Relaxed crystal structures

YSF (P63/mmc), relaxed in PBE:
{"group": "P6_3/mmc", "cell": {"a": 4.066, "c": 16.808}, "sites": [["Y", "2a", 0, 0, 0], ["Y", "2c", "1/3", "2/3", 0.25], ["S", "4f", "1/3", "2/3", 0.0855], ["F", "2b", 0, 0, 0.25], ["F", "2d", "1/3", "2/3", 0.75]]}

YSF (P4/nmm), relaxed in PBE:
{"group": "P4/nmm", "origin": 2, "cell": {"a": 3.788, "c": 6.869}, "sites": [["Y", "2c", 0.25, 0.25, 0.2286], ["S", "2c", 0.25, 0.25, 0.6435], ["F", "2a", 0.75, 0.25, 0]]}

YHgF3 (Pm-3m), relaxed in PBE:
{"group": "Pm-3m", "cell": {"a": 4.494}, "sites": [["Hg", "1b", 0.5, 0.5, 0.5], ["Y", "1a", 0, 0, 0], ["F", "3d", 0.5, 0, 0]]}

TlY2F7 (P21/m), relaxed in PBE:
{"group": "P2_1/m", "cell": {"a": 6.087, "b": 3.611, "c": 13.774, "beta": 101.62}, "sites": [["Y", "2e", 0.1181, 0.25, 0.2537], ["Y", "2e", 0.562, 0.75, 0.1268], ["Tl", "2e", 0.7456, 0.25, 0.4519], ["F", "2e", 0.3103, 0.25, 0.1243], ["F", "2e", 0.6466, 0.25, 0.032], ["F", "2e", 0.723, 0.25, 0.2264], ["F", "2e", 0.3781, 0.75, 0.2589], ["F", "2e", 1.0078, 0.75, 0.3389], ["F", "2e", 0.9513, 0.75, 0.151], ["F", "2e", 0.3262, 0.25, 0.4104]]}

Y2HgF7 (C2/m), relaxed in PBE:
{"group": "C2/m", "cell": {"a": 7.831, "b": 3.657, "c": 19.795, "beta": 95.63}, "sites": [["Y", "4i", 0.7687, 0, 0.088], ["Y", "4i", 0.3168, 0, 0.2645], ["Hg", "4i", -0.0396, 0, 0.4356], ["F", "4i", 0.4726, 0, 0.088], ["F", "4i", 0.1645, 0, 0.0234], ["F", "4i", 0.1966, 0, 0.153], ["F", "4i", 0.6215, 0, 0.2651], ["F", "4i", 0.8913, 0, 0.1986], ["F", "4i", 0.9428, 0, 0.3234], ["F", "4i", 0.2752, 0, 0.3804]]}

YF3 (Cmcm), relaxed in PBE:
{"group": "Cmcm", "cell": {"a": 3.613, "b": 7.878, "c": 6.96}, "sites": [["Y", "4c", 0, 0.2534, 0.25], ["F", "4c", 0, 0.5511, 0.25], ["F", "8f", 0.5, 0.3422, 0.0661]]}

Y2HgF7 (C2/m), relaxed in PBE:
{"group": "C2/m", "cell": {"a": 26.818, "b": 3.67, "c": 6.037, "beta": 95.61}, "sites": [["Y", "4i", 0.3775, 0, 0.5559], ["Y", "4i", 0.8138, 0, 0.0283], ["Hg", "4i", 0.977, 0, 0.1733], ["F", "4i", 0.3121, 0, 0.7777], ["F", "4i", 0.2661, 0, 0.1387], ["F", "4i", 0.364, 0, 0.1659], ["F", "4i", 0.8794, 0, 0.8057], ["F", "4i", 0.921, 0, 0.407], ["F", "4i", 0.8268, 0, 0.4107], ["F", "4i", 0.4547, 0, 0.6928]]}

TlY2F7 (C2/m), relaxed in PBE:
{"group": "C2/m", "cell": {"a": 24.228, "b": 3.591, "c": 6.989, "beta": 108.48}, "sites": [["Y", "4i", 0.0905, 0, 0.3497], ["Y", "4i", 0.5822, 0, 0.8425], ["Tl", "4i", 0.7421, 0, 0.7498], ["F", "4i", 0.5217, 0, 0.2719], ["F", "4i", 0.0528, 0, 0.6208], ["F", "4i", 0.0535, 0, 0.9994], ["F", "4i", 0.6227, 0, 0.1954], ["F", "4i", 0.6207, 0, 0.5745], ["F", "4i", 0.1493, 0, 0.9111], ["F", "4i", 0.1896, 0, 0.4718]]}

Y2CF2 (P-3m1), relaxed in PBE:
{"group": "P-3m1", "cell": {"a": 3.659, "c": 6.479}, "sites": [["C", "1a", 0, 0, 0], ["Y", "2d", "1/3", "2/3", 0.2095], ["F", "2d", "1/3", "2/3", 0.6184]]}

Y2HgF7 (P-1), relaxed in PBE:
{"group": "P-1", "cell": {"a": 6.952, "b": 3.579, "c": 12.259, "alpha": 90.51, "beta": 83, "gamma": 89.85}, "sites": [["Y", "2i", 0.2113, 0.0043, 0.1684], ["Y", "2i", 0.7173, 0.5074, 0.1586], ["Hg", "2i", 0.3876, 0.333, 0.4402], ["F", "2i", 0.2404, 0.5007, 0.0402], ["F", "2i", 0.5382, 0.0025, 0.1004], ["F", "2i", 0.9164, 0.0049, 0.1006], ["F", "2i", 1.0134, 0.5091, 0.2304], ["F", "2i", 0.3908, 0.5052, 0.2302], ["F", "2i", 0.6819, 0.0161, 0.2827], ["F", "2i", 0.193, 0.0055, 0.3596]]}

TlY2F7 (C2/m), relaxed in PBE:
{"group": "C2/m", "cell": {"a": 8.034, "b": 3.61, "c": 20.68, "beta": 97.46}, "sites": [["Y", "4i", 0.772, 0, 0.0845], ["Y", "4i", 0.3451, 0, 0.2539], ["Tl", "4i", 0.6256, 0, 0.4078], ["F", "4i", 0.4744, 0, 0.0844], ["F", "4i", 0.1654, 0, 0.0222], ["F", "4i", 0.2078, 0, 0.1477], ["F", "4i", 0.6477, 0, 0.2567], ["F", "4i", 0.9077, 0, 0.1897], ["F", "4i", 0.9663, 0, 0.3124], ["F", "4i", 0.2972, 0, 0.3634]]}
